Relaxed structures from a DFT study of interstitial O near the interface of amorphous Al2O3 on amorphous InGa3Zn2O8

They can include metastable forms and reference structures, such as a clean host or a free molecule. Learned potentials proposed many of the starting structures, and made any amorphous part.

A periodic cell (Al52Ga30In10O158Zn20), relaxed in r2SCAN:
270
Lattice="11 0 0 0 11 0 0 0 25.3497" pbc="T T T"
Ga 8.351 3.88 0.225
O 7.851 9.354 0.228
O 0.271 9.883 0.278
In 2.501 3.88 0.425
Zn 7.542 0.307 0.708
Zn 3.591 0.66 0.678
O 5.606 7.172 0.751
Ga 9.571 9.069 0.927
Ga 5.529 5.212 0.96
Ga 3.413 7.315 1.007
O 5.768 3.17 1.204
O 3.67 5.445 1.159
O 8.926 5.441 1.161
In 10.96 6.166 1.248
O 1.493 7.702 1.199
O 8.963 2.8 1.612
O 2.972 2.273 1.675
Zn 10.91 2.848 1.688
O 3.276 10.088 1.728
O 0.345 0.966 1.755
Zn 1.426 9.685 1.897
O 8.967 10.533 2.136
O 6.256 0.331 2.181
O 0.759 4.445 2.33
O 9.847 7.775 2.33
Ga 6.021 2.076 2.617
O 5.99 5.482 2.802
Zn 8.283 6.386 2.768
O 3.905 7.8 2.781
O 7.24 7.976 3.121
Ga 10.274 0.358 3.152
Zn 8.673 3.663 3.27
Ga 5.599 7.263 3.317
Ga 3.83 9.844 3.45
Ga 2.803 1.992 3.456
In 7.269 9.993 3.471
O 0.362 9.812 3.598
O 7.263 2.435 3.94
O 4.63 2.519 3.865
Zn 4.751 4.555 3.902
O 0.933 6.7 3.883
Ga 10.693 8.053 3.962
O 2.843 0.326 4.131
Ga 1.246 4.793 4.079
O 9.999 1.835 4.277
O 8.709 5.222 4.306
Zn 2.78 7.117 4.332
O 5.398 9.757 4.399
O 1.735 2.927 4.581
O 3.089 5.189 4.678
O 8.64 10.663 4.929
O 2.93 8.898 5.043
Zn 1.579 10.331 5.129
Ga 8.3 1.507 5.205
O 5.129 7.206 5.153
Ga 5.476 2.435 5.562
O 5.891 4.245 5.62
O 10.026 7.985 5.643
O 0.51 4.679 5.831
Zn 10.703 2.88 5.856
Ga 4.6 8.838 5.974
O 6.643 1.135 6.117
In 7.803 4.971 6.212
Zn 4.795 5.839 6.403
O 8.751 2.849 6.493
In 2.431 3.844 6.531
Zn 10.739 6.311 6.594
O 4.037 2.418 6.737
In 9.117 9.562 6.694
O 0.535 10.28 6.693
O 4.524 10.432 6.997
O 7.082 9.151 7.213
O 0.95 2.434 7.441
Ga 6.302 10.797 7.384
O 9.181 5.723 7.49
O 1.331 7.036 7.474
O 6.305 5.999 7.644
O 3.635 5.075 7.744
Zn 1.502 0.562 7.769
O 4.206 8.033 7.789
Ga 0.846 8.727 7.77
O 8.85 0.243 8.077
Ga 4.436 1.906 8.452
In 8.031 2.203 8.47
O 10.108 8.844 8.484
O 6.118 1.151 8.702
Zn 2.886 6.692 8.699
Ga 3.852 9.772 8.68
In 6.177 7.808 8.774
O 3.141 0.728 8.905
Ga 5.441 4.817 8.935
O 2.015 9.533 8.891
O 7.119 3.982 9.075
Ga 0.364 2.724 9.21
Zn 8.77 5.116 9.256
O 9.642 3.206 9.524
O 5.481 9.686 9.633
O 0.245 0.863 9.715
O 4.5 3.283 9.662
O 1.617 3.944 9.807
Ga 9.589 10.911 9.78
Ga 9.504 7.893 9.93
O 4.856 6.285 9.958
O 7.781 7.299 9.978
Zn 1.903 0.04 10.374
O 10.07 6.216 10.368
Zn 6.295 0.222 10.564
O 8.204 0.979 10.561
O 2.119 6.927 10.616
Ga 3.081 3.336 10.819
O 9.802 9.462 10.995
In 0.764 5.398 11.165
O 2.996 9.799 11.315
O 2.447 1.748 11.524
In 9.138 2.569 11.655
Zn 7.846 6.293 11.736
Ga 4.437 6.357 11.759
Ga 2.202 8.287 11.897
O 5.313 1.018 12.047
O 10.99 3.518 11.995
O 3.522 4.667 12.038
O 8.216 4.444 12.137
O 6.083 6.886 12.406
Zn 3.676 0.159 12.521
O 10.292 1.064 12.821
Ga 1.072 1.545 12.8
Ga 9.858 9.096 12.85
O 3.501 7.464 12.973
O 8.511 7.821 12.962
O 0.64 8.321 12.996
O 0.639 5.635 13.284
Ga 6.182 1.856 13.395
O 1.969 0.055 13.496
Ga 6.749 8.227 13.533
O 8.028 2.102 13.613
O 5.987 3.669 13.654
Al 0.087 4.044 13.723
Zn 4.107 4.127 13.764
Al 7.827 4.077 13.824
O 6.581 10.025 13.762
O 1.318 2.827 14.06
Al 0.717 7.051 14.275
O 9.724 10.012 14.439
Ga 9.454 0.93 14.583
O 9.55 4.013 14.589
O 7.511 5.595 14.782
Al 3.761 7.494 14.814
O 4.221 5.697 15.01
O 5.525 1.35 15.105
O 5.784 7.606 15.083
O 3.394 9.298 15.08
Al 2.03 10.469 15.134
O 2.11 6.792 15.265
O 10.353 7.274 15.333
Al 6.495 10.834 15.299
O 3.316 3.422 15.501
Al 5.894 5.78 15.617
Al 8.79 6.486 15.725
Al 1.488 2.503 15.834
O 8.085 0.362 15.905
O 10.567 1.891 15.884
Al 2.567 5.124 15.874
O 2.331 0.949 16.033
Al 9.979 8.989 15.954
O 0.712 9.65 16.034
O 0.87 4.276 16.053
O 8.292 8.21 16.08
Al 4.822 2.688 16.159
Al 9.879 3.565 16.385
O 5.86 4.114 16.468
O 5.774 9.801 16.505
Al 6.621 8.209 16.731
Al 4.107 9.361 16.723
O 8.162 2.861 16.943
O 9.044 5.174 16.923
O 4.112 7.649 17.006
O 6.738 6.367 17.168
Al 7.379 4.407 17.357
Al 8.051 1.203 17.472
O 2.7 5.305 17.616
O 2.961 10.196 17.644
O 4.394 1.94 17.657
O 1.631 2.533 17.791
Al 1.209 9.619 17.767
Al 2.768 1.022 17.917
O 10.266 9.11 18.092
O 10.394 3.456 18.208
Al 2.954 6.978 18.152
O 1.487 7.954 18.226
O 6.621 0.611 18.326
Al 1.264 4.338 18.257
O 9.447 0.806 18.485
Al 0.011 1.797 18.549
O 6.929 8.537 18.456
O 0.979 0.197 18.59
O 0.202 5.732 18.565
Al 7.333 6.833 18.925
Al 10.839 7.431 18.945
Al 9.553 5.053 18.951
O 7.594 4.774 19.078
O 9.079 6.864 19.08
Al 5.224 1.554 19.209
Al 9.541 10.235 19.343
Al 6.466 10.062 19.378
O 3.49 0.931 19.668
O 4.817 9.347 19.661
O 3.544 6.806 19.785
O 1.95 4.245 20.039
O 6.048 2.91 20.127
O 6.045 6.438 20.085
O 8.045 10.061 20.229
O 0.551 1.881 20.263
Al 1.07 0.136 20.483
Al 6.228 4.698 20.519
O 5.807 0.461 20.623
Al 4.991 7.824 20.648
O 2.194 9.732 20.592
O 9.866 4.698 20.675
O 0.275 7.489 20.668
Al 3.869 10.469 20.678
Al 3.013 5.481 20.799
O 10.524 10.305 20.774
Al 1.387 3.038 21.227
O 4.445 4.597 21.381
Al 6.65 1.818 21.482
Al 0.126 5.822 21.532
Al 1.816 8.137 21.532
O 6.333 8.562 21.636
O 1.884 6.235 21.923
O 3.675 8.189 21.897
Al 7.69 9.555 21.896
O 8.33 2.334 21.976
O 7.263 4.872 22.03
Al 8.951 4.205 22.145
O 2.761 2.441 22.243
O 1.092 0.378 22.282
O 0.493 3.972 22.395
O 4.001 10.925 22.486
Al 10.709 10.158 22.595
Al 4.2 3.39 22.659
O 9.179 9.042 22.726
O 5.697 2.458 22.843
O 9.861 6.026 22.768
O 7.185 0.082 22.861
Al 2.563 0.817 23.044
O 0.896 8.806 23.04
Al 6.644 5.752 23.449
Al 8.518 1.342 23.463
O 5.067 6.37 23.459
Al 4.278 7.892 23.496
Al 5.456 10.785 23.533
Al 9.313 7.459 23.555
O 10.021 0.463 23.88
O 9.313 3.762 23.943
Al 0.08 3.961 24.07
O 7.645 7.093 24.055
O 5.442 9.127 24.165
O 4.087 3.475 24.423
O 2.946 7.998 24.648
O 2.149 0.55 24.701
Al 5.748 2.589 24.765
O 6.681 4.56 24.829
Al 1.118 8.37 24.785
O 5.167 0.855 24.904
O 7.576 1.906 24.869
O 0.958 5.159 25.003
O 10.327 7.687 24.998
O 0.547 2.588 25.087
Al 6.639 8.176 25.079
Al 0.437 0.74 25.23

A periodic cell (Al104Ga60In20O317Zn40, charge +2), relaxed in HSE06:
541
Lattice="11 11 0 -11 11 0 0 0 25.3497" pbc="T T T"
Ga -2.629 3.933 0.177
O -3.152 9.338 0.221
O 7.873 9.37 0.217
O 0.28 9.892 0.309
Ga -2.691 14.94 0.286
O 0.274 20.895 0.258
In 2.514 3.828 0.372
In 2.49 14.901 0.442
O 5.511 7.124 0.503
O -5.417 7.161 0.689
Zn -3.553 11.253 0.697
Zn 7.588 11.355 0.746
Zn -7.399 11.654 0.674
Zn 3.555 11.697 0.708
Ga -1.434 9.081 0.947
Ga -1.417 20.089 0.936
Ga 3.436 7.287 0.959
Ga -5.483 16.198 0.961
Ga 5.511 16.226 0.967
Ga 3.408 18.323 0.997
O 3.661 5.409 1.074
O -2.05 5.481 1.095
In -0.017 6.179 1.244
O 1.527 7.7 1.16
O -5.149 14.182 1.199
O 5.761 14.206 1.207
O -2.125 16.525 1.159
O 3.655 16.459 1.151
In -0.066 17.178 1.229
O 1.478 18.698 1.169
O -2.026 2.844 1.544
Zn -0.081 2.886 1.609
O 0.322 1.008 1.691
O -7.724 10.094 1.739
O -8.016 13.276 1.67
O 2.946 13.311 1.699
O -2.059 13.889 1.667
Zn -0.115 13.856 1.746
O 3.271 10.114 1.751
O 0.322 11.972 1.796
Zn -9.567 9.678 1.875
Zn 1.432 9.675 1.922
O 8.977 10.559 2.131
O -2.039 10.516 2.153
O -4.737 11.347 2.234
O 6.274 11.366 2.187
O 0.737 4.461 2.323
O -1.137 7.773 2.315
O 0.71 15.491 2.349
O -1.138 18.81 2.34
Ga -4.941 13.097 2.635
Ga 6.019 13.108 2.619
Zn -2.721 6.388 2.736
O 3.931 7.782 2.72
O -5.022 5.517 2.792
O -7.081 7.808 2.757
O -5.041 16.545 2.767
Zn -2.717 17.456 2.788
O 7.181 8.042 2.953
O -3.766 7.989 3.079
Ga 10.296 11.404 3.116
Ga -0.745 11.348 3.181
Zn -2.298 3.639 3.252
Ga -5.4 7.29 3.34
Zn -2.368 14.728 3.326
Ga 5.594 7.31 3.366
Ga -7.158 9.868 3.456
Ga 3.843 9.89 3.46
In -3.722 9.99 3.491
In 7.274 10.022 3.468
Ga -8.161 13.018 3.457
Ga 2.805 13.025 3.483
O 0.36 9.807 3.606
O 0.372 20.86 3.576
O 0.926 6.71 3.845
O 7.283 13.445 3.912
O 4.637 13.544 3.868
O -6.343 13.557 3.854
Zn -6.228 15.588 3.917
Zn 4.76 15.583 3.916
O 0.943 17.746 3.9
Ga -0.318 8.053 3.959
O -3.733 13.462 3.975
Ga -0.287 19.1 3.969
Ga 1.255 4.803 4.065
O -8.127 11.355 4.13
Ga 1.245 15.837 4.084
O 2.86 11.357 4.15
O -1.007 1.851 4.259
O -2.307 5.22 4.265
Zn 2.771 7.134 4.256
O -0.999 12.825 4.308
O -2.355 16.3 4.333
Zn 2.799 18.136 4.311
O -5.59 9.726 4.391
O 5.413 9.723 4.376
O 1.766 2.956 4.567
O 3.094 5.224 4.65
O 1.735 13.967 4.586
O 3.086 16.21 4.668
O -2.366 10.671 4.94
O 8.613 10.676 4.939
O -8.056 8.92 5.019
O 2.957 8.901 4.99
Zn -9.402 10.349 5.117
Zn 1.594 10.321 5.119
O -5.881 7.207 5.158
O 5.167 7.216 5.172
Ga -2.694 12.519 5.226
Ga 8.287 12.518 5.196
O -0.997 8.003 5.625
Ga -5.509 13.461 5.561
Ga 5.453 13.456 5.576
O -5.103 15.271 5.621
O 5.899 15.256 5.617
O -0.973 19.044 5.64
O 0.515 4.695 5.806
O 0.504 15.715 5.823
Zn -0.317 2.912 5.871
Zn -0.305 13.916 5.876
Ga -6.405 8.844 5.973
Ga 4.595 8.836 5.972
O -4.359 12.146 6.114
O 6.62 12.15 6.092
In -3.192 4.972 6.171
In -3.213 16.004 6.245
Zn 4.787 5.852 6.424
Zn 4.806 16.85 6.431
O -2.265 2.852 6.482
In 2.428 3.858 6.515
O -2.258 13.871 6.504
In 2.42 14.88 6.528
Zn -0.257 6.332 6.589
Zn -0.259 17.354 6.597
In -1.895 9.564 6.698
In 9.108 9.59 6.707
O 0.591 10.299 6.707
O -6.951 13.447 6.73
O 4.026 13.452 6.747
O 0.588 21.308 6.704
O -6.472 10.44 6.989
O 4.521 10.433 6.976
O -3.913 9.173 7.23
O 7.089 9.183 7.231
O 0.95 2.476 7.443
O -1.825 5.706 7.448
Ga -4.702 10.814 7.382
Ga 6.289 10.819 7.368
O 1.325 7.074 7.454
O 0.952 13.49 7.457
O -1.821 16.756 7.485
O 1.302 18.081 7.52
O 3.605 5.087 7.731
O -4.69 5.995 7.664
O 3.608 16.096 7.739
O -4.701 17.015 7.658
O -6.784 8.047 7.779
O 4.217 8.043 7.774
Ga 0.861 8.76 7.789
Zn -9.493 11.611 7.777
Zn 1.49 11.62 7.769
Ga 0.852 19.779 7.805
O -2.132 11.261 8.077
O 8.862 11.276 8.073
O -0.893 8.828 8.441
Ga -6.555 12.929 8.44
Ga 4.43 12.928 8.455
In -2.959 13.218 8.478
In 8.034 13.215 8.475
O -0.892 19.909 8.506
Zn 2.871 6.704 8.673
Ga -7.138 9.788 8.667
Ga 3.855 9.782 8.66
O -4.874 12.169 8.694
O 6.115 12.169 8.686
Zn 2.877 17.71 8.702
In -4.832 7.818 8.774
In 6.181 7.83 8.779
O -8.955 9.534 8.932
O 2.038 9.509 8.936
O 3.143 11.733 8.883
O -7.848 11.751 8.896
Ga -5.534 15.834 8.957
Ga 5.457 15.831 8.965
O -3.879 3.978 9.103
O -3.862 14.998 9.061
Ga 0.369 2.739 9.219
Zn -2.227 5.116 9.219
Ga 0.376 13.759 9.232
Zn -2.197 16.134 9.249
O -1.355 3.21 9.514
O -1.35 14.223 9.524
O -5.52 9.702 9.625
O 5.472 9.703 9.619
O -6.498 14.305 9.647
O 0.264 0.877 9.703
O 0.264 11.887 9.704
O 4.486 14.301 9.663
O 1.624 3.948 9.825
Ga 9.609 10.927 9.77
Ga -1.401 10.96 9.779
O 1.62 14.97 9.847
Ga -1.517 7.897 9.88
Ga -1.5 18.93 9.938
O -6.138 6.301 9.966
O 4.884 6.301 9.965
O -3.23 7.301 9.969
O -3.215 18.328 9.981
O -0.932 6.233 10.331
Zn -9.065 11.069 10.382
Zn 1.934 11.062 10.37
O -0.914 17.261 10.366
O 2.126 6.921 10.601
Zn -4.704 11.248 10.559
Zn 6.29 11.242 10.559
O -2.777 12.017 10.561
O 8.222 11.993 10.561
O 2.165 17.931 10.677
Ga 3.097 3.355 10.824
Ga 3.082 14.357 10.842
O -1.209 9.47 10.941
O -1.198 20.489 11.012
In 0.75 5.415 11.121
In 0.761 16.442 11.182
O -8.021 9.826 11.371
O 2.991 9.822 11.355
O 2.455 12.761 11.548
O -8.543 12.78 11.553
In -1.867 2.576 11.653
Zn -3.184 6.297 11.734
In -1.852 13.612 11.653
Zn -3.154 17.326 11.749
Ga 4.461 6.363 11.758
Ga 4.404 17.386 11.76
Ga 2.216 8.286 11.863
Ga 2.211 19.308 11.946
O -0.026 3.53 11.956
O 3.584 4.669 12.038
O -0.022 14.581 11.983
O -5.658 12.03 12.068
O 5.335 12.02 12.076
O -2.797 15.462 12.144
O 3.551 15.678 12.052
O -2.765 4.454 12.17
O -4.94 6.892 12.421
O 6.086 6.924 12.422
Zn -7.295 11.168 12.549
Zn 3.687 11.159 12.557
Ga -1.142 9.066 12.765
O -0.686 12.135 12.82
Ga 1.102 12.544 12.839
O -0.673 1.121 12.861
Ga 1.111 1.573 12.853
O -2.509 7.835 12.945
O 0.643 8.304 12.95
Ga -1.132 20.111 12.862
O 3.494 7.457 12.963
O 3.508 18.486 13.019
O -2.485 18.851 12.977
O 0.642 19.339 13.027
O 0.677 5.615 13.237
O 0.634 16.663 13.304
Ga -4.794 12.86 13.417
Ga 6.207 12.862 13.414
Ga -4.27 8.232 13.53
Ga 6.762 8.258 13.546
O 1.969 11.058 13.55
O -8.984 11.111 13.559
O -2.956 13.113 13.611
O 8.054 13.123 13.633
Al 0.054 4.051 13.653
O -4.992 14.668 13.702
O 6.014 14.669 13.697
Al 0.084 15.063 13.702
Al -3.157 4.081 13.85
Zn 4.133 4.146 13.774
O -4.431 10.021 13.787
O 6.585 10.047 13.803
Al -3.16 15.092 13.831
Zn 4.15 15.173 13.776
O 1.295 2.893 14.101
O 1.315 13.859 14.066
Al 0.76 7.025 14.213
O -1.252 10.035 14.322
Al 0.716 18.067 14.306
O 9.725 10.044 14.443
O -1.415 4.065 14.623
Ga -1.545 11.972 14.555
Ga 9.475 11.959 14.596
O -1.439 15.014 14.586
O -3.468 5.582 14.835
Al 3.765 7.493 14.787
O -3.468 16.616 14.788
Al -7.243 7.509 14.863
O 4.241 5.715 15.03
O 4.237 16.722 15.044
O -5.158 7.613 15.125
O 5.782 7.625 15.086
O -7.581 9.317 15.125
O 3.357 9.274 15.103
O -5.449 12.35 15.124
O 5.55 12.372 15.122
O -0.639 7.255 15.219
Al -8.93 10.505 15.185
Al 1.998 10.457 15.185
O 2.119 6.779 15.259
Al -4.493 10.828 15.32
Al 6.512 10.859 15.333
O 2.11 17.792 15.292
O -0.645 18.314 15.365
O 3.34 3.444 15.517
O 3.327 14.438 15.497
Al -5.082 16.795 15.617
Al -5.092 5.811 15.651
Al -2.171 6.473 15.728
Al -1.008 8.97 15.73
Al -2.214 17.526 15.744
Al 1.494 13.519 15.836
O -0.419 1.924 15.914
Al 1.49 2.534 15.869
Al 2.614 5.139 15.906
O -2.883 11.351 15.887
O 8.103 11.396 15.93
O -0.423 12.898 15.884
Al 2.579 16.127 15.89
O 2.306 11.95 16.048
Al -1.021 20.035 15.955
O 0.715 20.711 16.047
O -2.619 8.216 16.121
O 0.647 9.631 16.098
O -8.646 11.999 16.071
O 0.882 15.283 16.087
O -2.716 19.248 16.084
O 0.92 4.299 16.203
Al -6.145 13.704 16.158
Al 4.838 13.719 16.152
Al -1.1 3.585 16.413
Al -1.092 14.572 16.371
O -5.186 9.786 16.542
O 5.761 9.828 16.526
O -5.11 15.132 16.471
O 5.861 15.148 16.507
Al 6.601 8.221 16.721
Al 4.097 9.363 16.723
Al -4.303 8.217 16.764
Al -6.861 9.366 16.768
O -2.807 13.847 16.945
O -1.929 16.181 16.907
O -2.821 2.913 16.953
O -1.901 5.219 16.98
O -6.892 7.649 17.01
O 4.171 7.665 17.054
O -4.198 6.386 17.198
O -4.23 17.383 17.157
Al -3.578 15.396 17.327
Al -3.606 4.462 17.358
Al -2.913 12.178 17.466
Al 8.079 12.251 17.482
O -8.024 10.237 17.645
O 2.933 10.182 17.639
O 4.391 12.938 17.624
O 2.708 16.304 17.634
O 2.75 5.331 17.654
O -6.537 12.967 17.669
O 1.659 2.543 17.848
Al 1.176 9.586 17.846
O 1.635 13.54 17.79
Al 1.221 20.679 17.77
Al 2.752 12.021 17.905
Al -8.174 12.066 17.935
Al 2.932 17.988 18.137
O -0.741 20.164 18.086
O -0.602 3.459 18.236
Al 1.279 4.352 18.207
Al 3.034 6.986 18.193
O -0.587 14.482 18.203
Al 1.254 15.343 18.245
O 1.492 19.004 18.19
O 1.566 7.927 18.334
O -4.327 11.561 18.332
O 6.642 11.652 18.334
O 6.912 8.54 18.448
O -0.589 9.042 18.402
O -3.989 8.525 18.498
O -1.518 11.776 18.478
O 9.447 11.841 18.527
Al 0.021 12.806 18.516
Al 0.035 1.816 18.589
O -10.016 11.223 18.64
O 0.999 11.217 18.603
O 0.237 16.783 18.555
O 0.215 5.694 18.706
Al -1.411 16.094 18.895
Al -3.642 17.842 18.896
Al -0.156 18.494 18.865
Al -1.455 5.017 18.983
Al -3.603 6.829 18.999
O -3.346 15.792 19.038
O -1.898 17.901 19.016
O -3.399 4.802 19.088
Al -0.051 7.396 19.093
Al -5.675 12.535 19.198
Al 5.214 12.589 19.167
O -1.844 6.834 19.321
Al 6.467 10.083 19.313
Al -4.5 10.03 19.422
Al -1.415 10.247 19.413
Al 9.527 10.259 19.364
O -6.185 9.348 19.63
O 3.504 11.979 19.643
O 4.845 9.358 19.698
O -7.438 11.974 19.662
O 3.665 6.764 19.817
O 3.506 17.817 19.779
O 2.036 4.287 20.047
O -4.972 6.447 20.08
O 6.151 6.428 20.133
O -4.696 13.811 20.075
O 6.018 13.928 20.115
O 1.887 15.234 20.056
O 8.006 10.027 20.234
O 0.503 12.901 20.244
O 0.582 1.935 20.309
O -2.916 10.103 20.271
Al -9.938 11.171 20.516
Al 1.063 11.209 20.49
Al -4.566 15.621 20.475
Al 6.145 15.715 20.513
Al -6.034 7.831 20.626
Al 5.035 7.819 20.642
O -8.781 9.798 20.616
O 2.234 9.853 20.578
O -5.176 11.422 20.639
O 5.763 11.472 20.608
O -1.092 15.803 20.629
O 0.253 18.657 20.593
O -1.24 4.537 20.725
Al 3.332 5.293 20.657
Al -7.085 10.514 20.662
Al 3.941 10.567 20.672
O -0.42 10.277 20.839
Al 2.942 16.486 20.769
O -0.505 21.377 20.799
O 0.72 7.172 20.857
Al 1.467 3.091 21.224
O -6.298 15.366 21.216
Al 1.262 14.07 21.253
O 4.386 15.612 21.357
Al 0.012 17.055 21.399
Al -0.071 5.67 21.503
Al -4.243 12.756 21.486
Al 6.567 12.827 21.47
Al 1.816 19.2 21.509
Al 1.862 8.419 21.564
O -4.661 8.599 21.569
O 6.259 8.529 21.769
O -7.346 8.174 21.888
O 3.626 8.243 21.884
Al 7.635 9.545 21.905
Al -3.299 9.56 21.909
O 1.766 17.238 21.853
O -3.821 4.841 22.027
O -2.568 13.292 22.02
O 8.25 13.276 21.969
O -3.59 15.816 22.016
Al -2.232 4.045 22.118
O -8.208 13.457 22.24
Al -1.829 15.13 22.161
O -9.918 11.4 22.315
O 1.089 11.44 22.288
O 2.671 13.538 22.289
O 0.656 4.188 22.352
O 2.875 5.788 22.379
O 0.149 14.714 22.432
O -6.99 10.944 22.488
O 3.982 10.98 22.507
Al -6.709 14.326 22.65
Al -0.313 21.178 22.6
O -1.808 9.072 22.743
Al -0.293 10.233 22.65
Al 4.154 14.438 22.667
O -1.121 17.11 22.736
O -1.858 20.067 22.717
O -1.161 6.107 22.751
O -5.227 13.387 22.846
O 5.628 13.451 22.834
O -3.791 11.081 22.863
O 7.138 11.075 22.855
Al -8.428 11.827 23.044
O 0.871 19.815 23.024
O 5.044 6.415 23.121
O 0.927 8.887 23.055
Al 2.538 11.896 23.067
O 3.849 5.517 23.3
Al -4.381 5.766 23.445
O -5.954 6.369 23.408
Al -4.233 16.693 23.386
Al -6.734 7.892 23.487
Al 4.291 8.108 23.471
Al -5.53 10.783 23.511
Al -2.467 12.326 23.511
Al 8.463 12.282 23.458
Al -1.7 7.499 23.578
Al 5.437 10.889 23.564
Al -1.702 18.499 23.555
O -1.67 3.776 23.854
O -0.964 11.465 23.931
O 9.99 11.462 23.868
Al 0.093 4.02 24.011
O -3.372 7.106 24.027
O -1.738 14.873 24.047
O -3.414 18.128 23.99
O -5.547 9.117 24.116
Al 0.027 14.923 24.142
O 5.452 9.22 24.203
O -6.888 14.274 24.433
O 4.074 14.521 24.428
O 2.965 8.019 24.604
O 2.939 19.011 24.637
O -8.836 11.563 24.7
O 2.132 11.575 24.713
O -4.318 4.562 24.809
Al 1.119 8.406 24.805
O 7.555 12.91 24.84
Al -5.215 13.511 24.78
Al 5.728 13.635 24.777
O -4.381 15.604 24.789
Al 1.108 19.378 24.771
O -5.759 11.774 24.949
O 5.127 11.92 24.934
O -3.403 12.89 24.901
O 0.562 2.609 24.982
O 0.971 5.158 25.001
O -0.655 7.72 24.989
O 0.948 16.139 24.994
O -0.696 18.709 24.996
Al -4.371 8.177 25.062
Al 6.652 8.221 25.088
Al 0.443 0.754 25.192
O 0.524 13.584 25.157
Al 0.435 11.751 25.29
